Relaxed point defects in Na3ErBr6 (P21/c)

Each is one defect in a periodic cell, named by the atoms that it adds and removes. Nearby atoms may have rearranged, and its site needn't be the most stable one. Unless it was free, the lattice is the bulk crystal's, which may come from another functional.

Br in place of one Na atom (Br37Er6Na17, charge -1, atomic moments summing to 0.8 μB), loosely relaxed in r2SCAN+rVV10:
60
Lattice="7.0224 7.629 -0.015 7.2003 0 10.5511 6.8446 -7.629 -10.5812" pbc="T T T"
Na 6.559 -4.649 -8.036
Br 9.257 -3.431 -8.036
Br 14.984 0.357 -7.901
Na 10.596 -0.762 -7.839
Br 12.854 -2.448 -6.112
Br 11.785 1.346 -6.146
Na 10.449 -3.811 -5.379
Er 13.991 -0.063 -5.325
Na 10.46 3.623 -5.113
Br 9.281 -1.271 -4.692
Br 16.291 -1.39 -4.649
Br 8.158 -5.319 -4.516
Br 13.025 -0.514 -2.828
Na 7.902 -2.938 -2.708
Br 6.15 -0.295 -2.731
Na 17.201 0.695 -2.705
Br 11.45 -4.233 -2.594
Na 14.25 -3.119 -2.622
Br 5.057 -3.451 -2.546
Br 10.372 1.927 -2.436
Br 2.285 -1.544 -0.881
Br 16.294 -1.512 -0.881
Br 15.276 2.472 -0.773
Br 15.195 -5.198 -0.735
Br 9.444 -1.441 -0.722
Br 7.873 2.666 -0.318
Er 10.492 3.664 -0.164
Na 13.938 0.008 -0.142
Er 17.469 -3.865 -0.028
Er 10.528 -3.838 0.009
Na 7.046 -0.047 0.043
Na 7.033 7.548 -0.027
Br 12.811 -2.502 0.714
Br 18.694 1.386 0.689
Br 5.636 -2.422 0.824
Br 4.564 1.398 0.784
Br 5.557 5.266 0.824
Br 11.781 1.507 0.967
Na 6.833 3.069 2.441
Br 9.554 4.193 2.496
Br 9.594 -3.485 2.57
Na 10.86 -0.824 2.634
Br 15.059 0.368 2.6
Na 13.833 3.134 2.606
Na 3.824 -0.824 2.713
Br 8.122 0.346 2.771
Br 12.947 -2.401 4.441
Br 4.882 1.367 4.505
Br 12.857 5.285 4.461
Br 11.7 1.141 4.647
Er 14.149 -0.027 5.174
Na 10.58 3.713 5.194
Er 7.082 -0.051 5.288
Br 14.973 2.51 5.685
Br 9.289 -1.508 6.001
Br 8.281 2.277 6.141
Na 10.504 0.61 7.7
Br 13.088 7.144 7.813
Na 14.428 4.429 7.937
Br 11.637 3.354 8.012

Br in place of one Er atom (Br37Er5Na18, charge +2), relaxed in r2SCAN+rVV10:
60
Lattice="7.0224 7.629 -0.015 7.2003 0 10.5511 6.8446 -7.629 -10.5812" pbc="T T T"
Na 10.626 -0.704 -8.197
Br 9.447 -3.33 -7.991
Br 14.676 0.491 -7.795
Br 13.215 -2.515 -5.844
Br 11.457 0.809 -5.713
Na 3.494 -3.865 -5.382
Na 10.439 -3.809 -5.309
Br 13.958 -0.009 -5.313
Br 16.461 -0.822 -4.932
Br 7.683 -5.131 -4.767
Br 8.785 -1.832 -4.404
Br 8.363 2.078 -4.433
Br 13.24 -0.498 -2.832
Br 5.831 -0.379 -2.76
Na 10.295 0.647 -2.663
Br 11.443 -4.301 -2.627
Br 11.461 3.37 -2.605
Na 17.283 0.7 -2.44
Na 14.136 -3.345 -2.283
Na 7.025 -2.981 -2.242
Br 16.377 -1.558 -0.87
Br 15.303 2.399 -0.925
Br 9.341 -1.401 -0.823
Br 2.297 -1.434 -0.73
Br 8.218 2.497 -0.681
Br 15.314 -5.271 -0.401
Er 10.444 -3.782 -0.074
Na 7.024 0 -0.015
Er 3.603 3.78 0.042
Er 10.537 3.812 -0.024
Na 14.219 0.055 0.197
Br 12.778 -2.359 0.344
Br 5.832 -2.499 0.65
Br 11.75 1.432 0.702
Br 4.705 1.401 0.793
Br 18.741 1.557 0.795
Br 5.766 5.227 0.88
Na 13.952 -4.286 2.228
Na 7.034 2.976 2.193
Br 9.512 -3.389 2.473
Na 3.742 -0.651 2.619
Na 10.859 -0.656 2.622
Na 13.73 3.118 2.61
Br 9.611 4.253 2.558
Br 8.215 0.373 2.735
Br 15.237 0.482 2.799
Br 12.81 -2.279 4.125
Br 5.276 1.858 4.376
Br 12.686 5.568 4.393
Br 11.948 1.487 4.505
Er 14.05 -0.083 5.257
Er 7.197 0.088 5.268
Na 10.549 3.855 5.35
Br 9.291 -1.491 6.017
Br 8.439 2.276 6.408
Br 13.033 7.147 7.709
Na 10.391 0.65 7.905
Na 14.537 4.506 7.899
Br 11.734 3.388 8.052
Na 14.05 7.572 10.311

Br in place of one Er atom (Br37Er5Na18, charge -2), relaxed in r2SCAN+rVV10:
60
Lattice="7.0224 7.629 -0.015 7.2003 0 10.5511 6.8446 -7.629 -10.5812" pbc="T T T"
Er 10.341 -3.826 -10.581
Br 9.388 -3.248 -8.097
Br 14.587 0.399 -8.104
Na 11.321 -0.567 -7.732
Na 6.831 -4.858 -6.903
Br 12.84 -2.616 -6.371
Br 11.486 1.529 -5.887
Na 10.474 -3.768 -5.279
Br 16.393 -1.454 -4.709
Br 9.105 -1.309 -4.56
Br 8.201 -5.13 -4.438
Br 12.873 -1.239 -4.124
Na 10.263 1.017 -3.284
Na 17.097 0.747 -3.092
Na 14.699 -3.079 -2.908
Br 5.891 -0.372 -2.741
Na 7.309 -3.117 -2.613
Br 11.456 3.625 -2.636
Br 11.63 -4.353 -2.545
Br 12.692 0.094 -2.083
Br 15.35 -5.166 -0.95
Br 16.413 -1.5 -1.005
Br 9.37 -1.514 -0.89
Br 2.274 -1.433 -0.812
Br 8.341 2.408 -0.757
Br 15.241 2.467 -0.672
Na 13.934 -7.485 -0.143
Er 10.569 -3.864 -0.061
Na 7.043 -0.022 -0.068
Er 10.562 3.882 -0.059
Na 14.31 -0.175 0.282
Br 5.839 5.117 0.547
Br 5.798 -2.427 0.635
Br 18.505 1.316 0.656
Br 12.808 -2.556 0.795
Br 4.666 1.445 0.789
Br 11.793 1.525 0.777
Na 6.877 2.959 2.331
Na 13.904 3.096 2.312
Br 9.503 -3.304 2.463
Na 10.939 -0.767 2.508
Br 9.578 4.193 2.483
Br 8.174 0.373 2.63
Br 15.242 0.53 2.821
Na 10.17 7.005 3.226
Br 13.086 5.213 4.315
Br 11.832 1.352 4.415
Br 12.897 -2.246 4.453
Br 4.891 1.356 4.484
Na 10.473 -3.723 5.128
Er 7.114 -0.05 5.173
Na 10.769 3.826 5.249
Er 14.088 0.078 5.269
Br 8.354 2.302 5.907
Br 9.387 -1.303 6.007
Br 15.137 2.496 6.11
Br 6.101 -0.433 7.712
Na 10.346 0.755 7.863
Br 11.745 3.343 7.986
Na 14.393 4.59 8.17

Br in place of one Er atom (Br37Er5Na18, charge -4), relaxed in r2SCAN+rVV10:
60
Lattice="7.0224 7.629 -0.015 7.2003 0 10.5511 6.8446 -7.629 -10.5812" pbc="T T T"
Br 7.919 -6.998 -8.613
Br 9.31 -3.43 -8.034
Na 12.429 -0.528 -7.693
Na 6.951 -4.939 -6.819
Br 11.27 1.799 -6.495
Br 12.826 -3.064 -6.41
Br 5.75 -2.219 -5.916
Na 10.463 -3.806 -5.282
Br 13.977 0.017 -5.315
Er 7.086 0.059 -5.176
Br 9.45 -1.077 -4.556
Br 8.082 -4.532 -4.18
Na 11.604 0.749 -3.944
Na 13.976 -2.688 -3.77
Na 15.487 0.538 -2.928
Br 5.937 -0.392 -2.672
Br 11.605 -4.226 -2.557
Br 11.45 3.351 -2.586
Na 7.096 -3.026 -2.097
Br 12.959 -0.639 -2.014
Br 15.359 -4.964 -1.184
Br 2.345 -1.506 -0.943
Br 9.33 -1.534 -0.844
Br 16.486 -1.361 -0.621
Br 8.246 2.468 -0.632
Na 13.947 -7.316 -0.472
Br 15.19 2.384 -0.537
Er 10.579 -3.88 -0.042
Er 17.497 -3.771 -0.009
Na 7.032 -0.009 -0.024
Er 10.525 3.812 -0.022
Na 14.103 -0.309 0.409
Br 18.58 1.322 0.548
Br 5.856 5.234 0.493
Br 5.785 -2.475 0.605
Br 4.705 1.499 0.795
Br 11.678 1.494 0.9
Br 12.721 -2.687 1.117
Na 6.911 3.014 2.087
Na 13.84 3.024 2.373
Br 9.354 -3.259 2.451
Br 9.602 4.275 2.537
Br 8.113 0.393 2.628
Na 10.896 -0.815 2.744
Br 15.148 0.499 2.849
Na 9.495 6.895 3.876
Br 13.091 5.118 4.322
Br 4.624 1.104 4.516
Br 11.909 1.28 4.575
Er 6.98 -0.056 5.135
Na 10.441 -3.668 5.212
Na 10.805 3.67 5.309
Br 9.375 -1.251 5.912
Br 8.308 2.226 5.879
Br 15.181 2.523 6.179
Br 9.828 5.854 6.438
Br 13.146 7.116 7.643
Na 10.347 0.806 7.808
Br 11.874 3.252 8.07
Na 14.41 4.581 8.154

Br in place of one Er atom (Br37Er5Na18, charge +1, atomic moments summing to 0.8 μB), relaxed in r2SCAN+rVV10:
60
Lattice="7.0224 7.629 -0.015 7.2003 0 10.5511 6.8446 -7.629 -10.5812" pbc="T T T"
Br 8.003 -7.077 -8.178
Na 6.779 -4.463 -8.212
Na 10.582 -0.711 -8.208
Br 9.442 -3.343 -8.021
Br 13.194 -2.42 -5.764
Br 11.58 0.855 -5.831
Na 10.444 -3.817 -5.306
Er 6.867 -0.065 -5.278
Br 13.96 -0.003 -5.314
Na 10.482 3.754 -5.346
Br 7.704 -5.211 -4.845
Br 16.341 -0.856 -4.799
Br 8.927 -1.663 -4.428
Br 8.237 2.19 -4.449
Na 10.252 0.581 -2.778
Br 5.846 -0.398 -2.743
Br 11.444 -4.287 -2.589
Br 11.468 3.314 -2.584
Na 14.107 -3.169 -2.392
Br 12.89 -0.553 -2.435
Na 17.327 0.71 -2.417
Na 7.058 -3.007 -2.294
Br 15.303 2.387 -0.912
Br 2.346 -1.468 -0.844
Br 16.377 -1.503 -0.838
Br 9.342 -1.428 -0.769
Br 15.337 -5.175 -0.672
Br 8.207 2.512 -0.659
Er 10.454 -3.806 -0.028
Na 7.027 -0.002 -0.016
Er 3.593 3.805 -0.001
Er 10.535 3.814 -0.023
Na 14.086 0.026 0.11
Br 5.839 -2.512 0.628
Br 12.754 -2.459 0.612
Br 4.71 1.425 0.737
Br 11.7 1.467 0.814
Br 18.734 1.501 0.762
Br 5.767 5.242 0.872
Na 6.992 3.001 2.26
Br 9.478 -3.442 2.517
Br 9.601 4.312 2.537
Na 13.693 3.093 2.615
Na 10.86 -0.737 2.658
Na 3.799 -0.587 2.737
Br 8.201 0.394 2.715
Br 15.157 0.448 2.77
Br 12.854 -2.33 4.282
Br 5.122 1.665 4.393
Br 12.83 5.439 4.404
Br 11.896 1.418 4.552
Er 7.178 0.065 5.247
Na 10.583 3.872 5.299
Br 9.347 -1.421 5.971
Br 8.391 2.327 6.243
Br 13.109 7.18 7.734
Na 10.388 0.734 7.862
Na 14.575 4.534 7.888
Br 11.769 3.44 8.002
Na 7.16 -0.029 10.409

Br in place of one Er atom (Br37Er5Na18, charge -1, atomic moments summing to 0.7 μB), loosely relaxed in r2SCAN+rVV10:
60
Lattice="7.0224 7.629 -0.015 7.2003 0 10.5511 6.8446 -7.629 -10.5812" pbc="T T T"
Br 9.344 -3.299 -8.091
Br 14.869 0.33 -8.034
Na 10.687 -0.552 -7.711
Na 6.893 -4.841 -7.007
Br 12.808 -2.377 -6.637
Br 11.614 1.468 -5.929
Na 10.494 -3.731 -5.288
Br 16.301 -1.318 -4.733
Br 9.144 -1.27 -4.636
Br 8.188 -5.085 -4.478
Br 12.869 -1.326 -4.334
Na 10.222 0.957 -3.124
Na 17.02 0.837 -2.989
Na 14.589 -3.075 -2.731
Br 5.913 -0.398 -2.736
Na 7.309 -3.124 -2.6
Br 11.48 3.549 -2.631
Br 11.652 -4.284 -2.538
Br 12.791 -0.033 -2.214
Br 16.425 -1.511 -0.974
Br 15.324 -5.221 -0.857
Br 9.387 -1.514 -0.919
Br 2.274 -1.476 -0.824
Br 8.314 2.406 -0.758
Br 15.317 2.423 -0.727
Na 13.948 -7.583 -0.062
Er 10.559 3.839 -0.06
Er 10.587 -3.849 -0.029
Na 7.062 -0.048 -0.043
Er 3.497 3.765 -0.008
Na 14.281 -0.136 0.245
Br 5.818 5.084 0.55
Br 5.801 -2.463 0.637
Br 11.799 1.483 0.733
Br 12.819 -2.525 0.791
Br 4.657 1.402 0.789
Br 18.606 1.365 0.756
Na 6.911 2.926 2.24
Na 13.835 3.136 2.43
Br 9.504 -3.326 2.478
Na 10.937 -0.747 2.542
Br 9.588 4.173 2.492
Br 8.176 0.365 2.67
Br 15.176 0.559 2.799
Na 3.528 -0.716 3.171
Br 12.91 -2.243 4.441
Br 11.837 1.398 4.442
Br 12.984 5.297 4.359
Br 4.94 1.475 4.48
Na 10.557 -3.754 5.153
Er 7.12 0.012 5.224
Er 14.062 0.081 5.289
Na 10.679 3.865 5.281
Br 9.361 -1.332 6.008
Br 8.332 2.364 5.992
Br 15.193 2.479 6.071
Br 6.057 -0.409 7.735
Na 10.338 0.73 7.869
Br 11.718 3.342 7.979
Na 14.42 4.595 8.047

Br in place of one Er atom (Br37Er5Na18, charge -3, atomic moments summing to 0.8 μB), loosely relaxed in r2SCAN+rVV10:
60
Lattice="7.0224 7.629 -0.015 7.2003 0 10.5511 6.8446 -7.629 -10.5812" pbc="T T T"
Br 7.745 -7.128 -8.2
Br 9.233 -3.252 -8.16
Na 12.251 -0.542 -7.471
Na 6.913 -4.702 -7.012
Br 12.747 -3.208 -6.914
Br 11.581 1.653 -5.956
Na 10.537 -3.678 -5.248
Br 16.197 -1.477 -4.687
Br 8.18 -4.987 -4.485
Br 12.588 -1.595 -4.496
Br 8.992 -1.269 -4.484
Na 10.839 0.687 -3.399
Na 16.817 0.751 -3.098
Na 14.455 -2.755 -2.73
Br 5.797 -0.387 -2.681
Na 7.336 -3.077 -2.57
Br 11.517 3.504 -2.607
Br 11.547 -4.477 -2.425
Br 13.254 0.02 -2.157
Br 15.332 -5.067 -0.995
Br 16.499 -1.424 -0.95
Br 9.48 -1.496 -0.837
Br 2.316 -1.445 -0.826
Br 8.362 2.412 -0.775
Br 15.228 2.529 -0.567
Na 13.9 -7.381 -0.234
Na 7.082 -0.045 -0.11
Er 10.605 3.86 -0.07
Er 10.585 -3.908 0.047
Er 17.546 -3.775 -0.018
Br 5.882 5.192 0.292
Na 14.315 -0.177 0.37
Br 5.801 -2.397 0.646
Br 4.694 1.488 0.782
Br 12.82 -2.579 0.855
Br 18.502 1.293 0.856
Br 11.769 1.542 0.865
Na 7.106 2.924 1.786
Na 13.873 3.149 2.348
Br 9.488 -3.278 2.548
Na 10.914 -0.734 2.548
Br 9.617 4.184 2.469
Br 8.093 0.355 2.65
Br 15.131 0.61 2.91
Na 10.184 6.873 3.291
Br 12.979 5.206 4.353
Br 12.836 -2.18 4.497
Br 4.664 1.222 4.613
Br 11.689 1.34 4.571
Na 10.463 -3.697 5.232
Er 6.982 0.008 5.186
Na 10.629 3.834 5.32
Er 14.025 0.148 5.352
Br 9.247 -1.32 6.036
Br 8.204 2.321 5.969
Br 15.148 2.512 6.166
Br 13.036 7.197 7.699
Na 10.261 0.803 7.774
Br 11.71 3.332 7.961
Na 14.366 4.627 8.117

Na in place of one Br atom (Br35Er6Na19, charge +2), loosely relaxed in r2SCAN+rVV10:
60
Lattice="7.0224 7.629 -0.015 7.2003 0 10.5511 6.8446 -7.629 -10.5812" pbc="T T T"
Er 10.387 -3.743 -10.552
Na 10.594 -0.662 -7.952
Br 9.438 -3.31 -7.936
Na 9.444 -6.109 -7.734
Br 12.9 -2.32 -6.243
Br 11.735 1.31 -6.206
Br 8.07 -5.441 -5.202
Na 10.632 -3.742 -5.197
Er 13.661 -0.115 -4.913
Br 9.169 -1.38 -4.618
Br 8.097 2.307 -4.459
Br 16.007 -1.352 -4.416
Br 5.954 -0.423 -2.751
Na 7.175 -3.049 -2.668
Br 11.593 -4.337 -2.592
Na 17.281 0.639 -2.648
Na 9.929 0.777 -2.648
Br 11.476 3.322 -2.626
Br 12.645 -0.479 -2.547
Na 14.226 -3.189 -2.186
Br 15.294 2.332 -1.157
Br 9.284 -1.506 -0.914
Br 2.363 -1.363 -0.896
Br 16.262 -1.494 -0.719
Br 8.206 2.565 -0.621
Br 15.242 -5.225 -0.108
Er 10.41 -3.859 -0.105
Na 7.044 0.012 -0.115
Er 10.557 3.905 -0.083
Na 13.925 0.108 0.054
Br 5.973 -2.598 0.523
Br 12.636 -2.402 0.634
Br 18.661 1.418 0.668
Br 5.767 5.252 0.722
Br 4.699 1.469 0.895
Br 11.558 1.523 0.87
Na 7.12 3.187 2.273
Br 9.458 -3.475 2.448
Na 13.52 -4.329 2.486
Br 9.69 4.655 2.494
Na 4.9 -1.004 2.564
Na 13.7 3.03 2.622
Br 7.947 0.388 2.733
Br 15.065 0.446 2.68
Na 10.731 -0.767 2.777
Br 12.871 -2.356 4.46
Br 4.766 1.178 4.644
Br 11.794 1.369 4.598
Br 13.071 5.11 4.594
Er 14.092 -0.012 5.225
Na 17.593 3.705 5.175
Na 10.503 3.874 5.286
Er 7.152 -0.049 5.352
Br 9.399 -1.431 5.922
Br 8.232 2.279 6.32
Na 10.511 0.646 7.586
Br 13 6.979 7.744
Na 14.42 4.436 7.88
Br 11.566 3.327 8.065
Na 7.069 -0.02 10.203

Na in place of one Br atom (Br35Er6Na19, charge -2), relaxed in r2SCAN+rVV10:
60
Lattice="7.0224 7.629 -0.015 7.2003 0 10.5511 6.8446 -7.629 -10.5812" pbc="T T T"
Na 14.3 -0.078 -9.377
Br 9.483 -3.131 -8.09
Na 5.973 -4.797 -7.889
Na 10.85 -0.531 -7.917
Na 9.226 -5.869 -7.702
Br 12.872 -2.35 -6.324
Er 14.115 0.08 -5.727
Br 11.448 1.238 -5.708
Na 10.597 -3.627 -5.267
Br 8.25 -5.226 -4.616
Br 16.263 -1.468 -4.547
Br 9.031 -1.395 -4.531
Br 13.112 -0.458 -2.896
Na 10.428 0.631 -2.867
Na 17.212 0.764 -2.865
Br 5.799 -0.411 -2.763
Na 7.206 -3.075 -2.727
Na 14.382 -3.049 -2.666
Br 11.584 -4.177 -2.632
Br 11.516 3.4 -2.599
Br 9.299 -1.449 -0.855
Br 16.395 -1.399 -0.899
Br 15.194 2.501 -0.879
Br 8.269 2.362 -0.843
Br 2.313 -1.497 -0.677
Br 15.343 -5.204 -0.645
Na 14.018 -0.052 -0.168
Er 10.49 -3.847 -0.113
Er 10.511 3.737 -0.064
Na 6.936 -0.052 -0.03
Br 18.61 1.391 0.547
Br 5.892 5.195 0.512
Br 5.721 -2.516 0.742
Br 12.756 -2.528 0.726
Br 11.699 1.345 0.65
Br 4.695 1.554 0.835
Na 6.763 3.038 2.436
Br 9.506 -3.483 2.495
Na 10.826 -0.818 2.546
Na 13.752 3.017 2.524
Br 9.525 3.948 2.502
Br 8.078 0.329 2.699
Br 15.08 0.39 2.686
Na 10.565 6.543 3.169
Br 11.772 1.308 4.379
Br 12.941 5.232 4.42
Br 12.835 -2.376 4.459
Br 4.92 1.45 4.518
Er 14.014 0.003 5.225
Er 7.091 -0.035 5.293
Na 10.628 3.739 5.285
Na 17.503 3.774 5.275
Br 15.101 2.394 6.012
Br 9.349 -1.385 6.091
Br 8.336 2.299 6.157
Br 6.056 -0.387 7.788
Br 11.725 3.336 7.937
Na 10.194 0.727 8.007
Na 14.387 4.668 8.179
Er 10.753 3.911 10.458

Na in place of one Br atom (Br35Er6Na19, charge +1, atomic moments summing to 0.4 μB), relaxed in r2SCAN+rVV10:
60
Lattice="7.0224 7.629 -0.015 7.2003 0 10.5511 6.8446 -7.629 -10.5812" pbc="T T T"
Br 9.258 -3.422 -8.026
Na 10.607 -0.716 -7.895
Na 9.244 -6.245 -7.672
Br 12.818 -2.373 -6.236
Br 11.632 1.344 -6.066
Er 13.872 -0.033 -5.285
Na 10.568 -3.765 -5.228
Br 8.132 -5.284 -4.687
Br 9.156 -1.395 -4.621
Br 16.137 -1.383 -4.535
Br 8.088 2.291 -4.4
Br 5.895 -0.474 -2.754
Na 10.164 0.7 -2.791
Na 17.19 0.725 -2.759
Na 7.211 -3.117 -2.685
Br 12.886 -0.428 -2.739
Br 11.562 -4.275 -2.58
Br 11.463 3.345 -2.589
Na 14.253 -3.079 -2.47
Br 9.332 -1.45 -0.89
Br 15.29 2.409 -0.919
Br 16.321 -1.452 -0.8
Br 2.34 -1.424 -0.812
Br 15.254 -5.211 -0.654
Br 8.19 2.542 -0.6
Er 10.47 -3.808 -0.075
Er 17.513 -3.776 -0.065
Na 7.006 0.01 -0.122
Na 20.993 -0.034 -0.086
Er 10.539 3.836 -0.052
Na 13.972 0.044 -0.007
Br 5.91 -2.564 0.586
Br 12.722 -2.435 0.676
Br 18.669 1.454 0.746
Br 5.701 5.193 0.73
Br 11.624 1.47 0.827
Br 4.582 1.428 0.875
Na 7.029 3.154 2.365
Br 9.495 -3.416 2.488
Br 9.677 4.452 2.527
Na 13.444 -4.494 2.56
Na 4.681 -1.04 2.623
Na 13.771 3.033 2.559
Na 10.766 -0.736 2.709
Br 7.937 0.355 2.723
Br 15.084 0.428 2.703
Br 12.876 -2.365 4.466
Br 4.755 1.219 4.613
Br 11.823 1.356 4.553
Br 13.087 5.128 4.601
Er 14.086 -0.021 5.247
Na 17.557 3.775 5.231
Na 10.579 3.83 5.278
Er 7.122 -0.021 5.359
Br 9.387 -1.364 6
Br 8.237 2.356 6.115
Na 10.405 0.712 7.772
Br 13.078 7.153 7.834
Na 14.425 4.517 7.95
Br 11.67 3.349 8.023

Na in place of one Br atom (Br35Er6Na19, charge -1, atomic moments summing to 0.5 μB), loosely relaxed in r2SCAN+rVV10:
60
Lattice="7.0224 7.629 -0.015 7.2003 0 10.5511 6.8446 -7.629 -10.5812" pbc="T T T"
Na 14.275 -0.088 -9.457
Br 9.474 -3.137 -8.102
Na 5.997 -4.77 -7.878
Na 10.786 -0.541 -7.905
Na 9.236 -5.861 -7.685
Br 12.863 -2.335 -6.354
Br 11.478 1.27 -5.774
Er 14.11 0.076 -5.704
Na 10.609 -3.618 -5.251
Br 8.254 -5.223 -4.632
Br 16.258 -1.464 -4.573
Br 9.05 -1.39 -4.533
Br 13.107 -0.454 -2.901
Na 10.43 0.636 -2.878
Na 17.216 0.753 -2.867
Br 5.804 -0.421 -2.761
Na 7.21 -3.08 -2.717
Na 14.362 -3.055 -2.656
Br 11.579 -4.205 -2.609
Br 11.501 3.405 -2.595
Br 16.398 -1.411 -0.903
Br 15.239 2.476 -0.883
Br 9.328 -1.462 -0.84
Br 8.269 2.379 -0.812
Br 15.333 -5.193 -0.662
Br 2.303 -1.494 -0.708
Na 14.023 -0.047 -0.154
Er 10.498 -3.848 -0.102
Er 17.574 -3.721 -0.128
Er 10.512 3.753 -0.05
Na 6.943 -0.049 -0.033
Br 5.866 5.164 0.495
Br 18.635 1.39 0.577
Br 5.734 -2.518 0.743
Br 12.751 -2.513 0.719
Br 11.705 1.37 0.667
Br 4.649 1.533 0.841
Na 6.763 3.036 2.423
Br 9.521 -3.479 2.483
Na 13.769 3.017 2.53
Br 9.527 3.964 2.522
Na 10.826 -0.808 2.551
Br 8.068 0.337 2.709
Br 15.075 0.382 2.686
Na 10.599 6.535 3.178
Br 11.783 1.305 4.399
Br 12.944 5.23 4.441
Br 12.853 -2.38 4.469
Br 4.906 1.449 4.534
Er 14.033 0.003 5.237
Er 7.088 -0.035 5.292
Na 10.623 3.726 5.303
Na 17.507 3.786 5.265
Br 15.119 2.389 6.025
Br 9.327 -1.381 6.074
Br 8.296 2.303 6.128
Br 6.058 -0.388 7.781
Na 10.2 0.727 7.996
Br 11.707 3.328 7.96
Na 14.379 4.654 8.17

Na in place of one Er atom (Br36Er5Na19, charge -2), relaxed in r2SCAN+rVV10:
60
Lattice="7.0224 7.629 -0.015 7.2003 0 10.5511 6.8446 -7.629 -10.5812" pbc="T T T"
Br 9.347 -3.31 -8.088
Br 7.822 -7.153 -8.024
Na 10.902 -0.761 -7.663
Na 6.673 -4.656 -7.414
Br 12.765 -2.508 -6.076
Br 11.576 1.407 -5.917
Na 10.448 -3.82 -5.306
Na 13.957 -0.001 -5.307
Br 16.343 -1.404 -4.71
Br 9.163 -1.345 -4.553
Br 8.128 -5.121 -4.532
Br 8.022 2.429 -4.424
Na 14.213 -2.978 -3.211
Na 10.624 0.728 -3.141
Na 17.006 0.763 -2.956
Br 5.916 -0.417 -2.711
Na 7.323 -3.116 -2.642
Br 13.071 -0.481 -2.588
Br 11.528 3.461 -2.571
Br 11.544 -4.322 -2.524
Br 15.287 -5.084 -0.96
Br 16.497 -1.405 -0.904
Br 2.292 -1.469 -0.804
Br 9.404 -1.468 -0.829
Br 8.3 2.424 -0.733
Br 15.252 2.48 -0.673
Na 13.986 -7.493 -0.053
Er 17.521 -3.79 -0.065
Er 10.569 -3.839 0.006
Na 14.102 -0.139 -0.01
Na 7.026 -0.001 -0.015
Er 10.534 3.814 -0.023
Br 5.814 5.148 0.629
Br 5.747 -2.425 0.702
Br 18.614 1.404 0.831
Br 4.643 1.467 0.791
Br 11.755 1.467 0.774
Br 12.803 -2.544 0.902
Na 13.875 3.054 2.326
Br 9.488 -3.34 2.539
Br 9.542 4.163 2.526
Na 10.897 -0.745 2.626
Na 6.722 3.112 2.613
Br 8.13 0.41 2.686
Br 15.141 0.419 2.752
Na 10.453 6.896 3.089
Br 13.052 5.199 4.38
Br 4.893 1.337 4.522
Br 11.851 1.353 4.5
Br 12.889 -2.281 4.556
Er 7.117 -0.065 5.225
Na 17.567 3.806 5.222
Er 14.129 0.062 5.295
Na 10.701 3.823 5.286
Br 9.386 -1.353 6.018
Br 8.356 2.275 5.961
Br 6.106 -0.419 7.763
Na 10.349 0.744 7.896
Br 11.757 3.34 7.984
Na 14.396 4.575 8.18

Na in place of one Er atom (Br36Er5Na19, charge -1, atomic moments summing to 0.7 μB), relaxed in r2SCAN+rVV10:
60
Lattice="7.0224 7.629 -0.015 7.2003 0 10.5511 6.8446 -7.629 -10.5812" pbc="T T T"
Br 9.305 -3.35 -8.09
Br 7.938 -7.162 -8.005
Na 10.8 -0.781 -7.677
Na 6.685 -4.638 -7.485
Br 12.775 -2.489 -6.118
Br 11.604 1.391 -5.973
Na 10.446 -3.816 -5.305
Na 13.959 0.001 -5.324
Br 16.307 -1.393 -4.653
Br 9.188 -1.342 -4.602
Br 8.116 -5.144 -4.493
Br 8.058 2.397 -4.431
Na 14.201 -2.99 -3.135
Na 10.426 0.758 -3.029
Na 17.11 0.776 -2.947
Br 5.932 -0.425 -2.736
Na 7.29 -3.101 -2.613
Br 12.958 -0.462 -2.613
Br 11.512 3.438 -2.584
Br 11.587 -4.284 -2.52
Br 15.285 -5.144 -0.919
Br 9.402 -1.455 -0.859
Br 16.443 -1.449 -0.937
Br 2.294 -1.468 -0.794
Br 8.273 2.443 -0.709
Br 15.303 2.462 -0.724
Er 17.524 -3.825 -0.066
Na 13.991 -7.548 -0.043
Er 10.567 -3.807 0.007
Na 14.099 -0.083 -0.018
Na 7.027 -0.002 -0.015
Er 10.534 3.813 -0.022
Br 5.772 -2.443 0.682
Br 5.765 5.166 0.68
Br 4.648 1.451 0.826
Br 11.751 1.466 0.764
Br 12.804 -2.487 0.857
Br 18.67 1.448 0.865
Na 13.835 3.057 2.389
Br 9.485 -3.328 2.522
Br 9.557 4.189 2.54
Na 10.884 -0.719 2.633
Na 6.758 3.099 2.578
Br 8.116 0.42 2.708
Br 15.153 0.43 2.728
Na 3.623 -0.76 2.995
Br 13.012 5.228 4.388
Br 12.902 -2.298 4.52
Br 11.874 1.368 4.494
Br 4.858 1.339 4.571
Er 7.114 -0.05 5.249
Na 17.578 3.809 5.201
Er 14.133 0.048 5.272
Na 10.69 3.819 5.306
Br 9.372 -1.371 6.028
Br 8.345 2.294 6.003
Br 13.117 7.198 7.777
Na 10.364 0.715 7.89
Br 11.761 3.325 7.999
Na 14.434 4.569 8.116
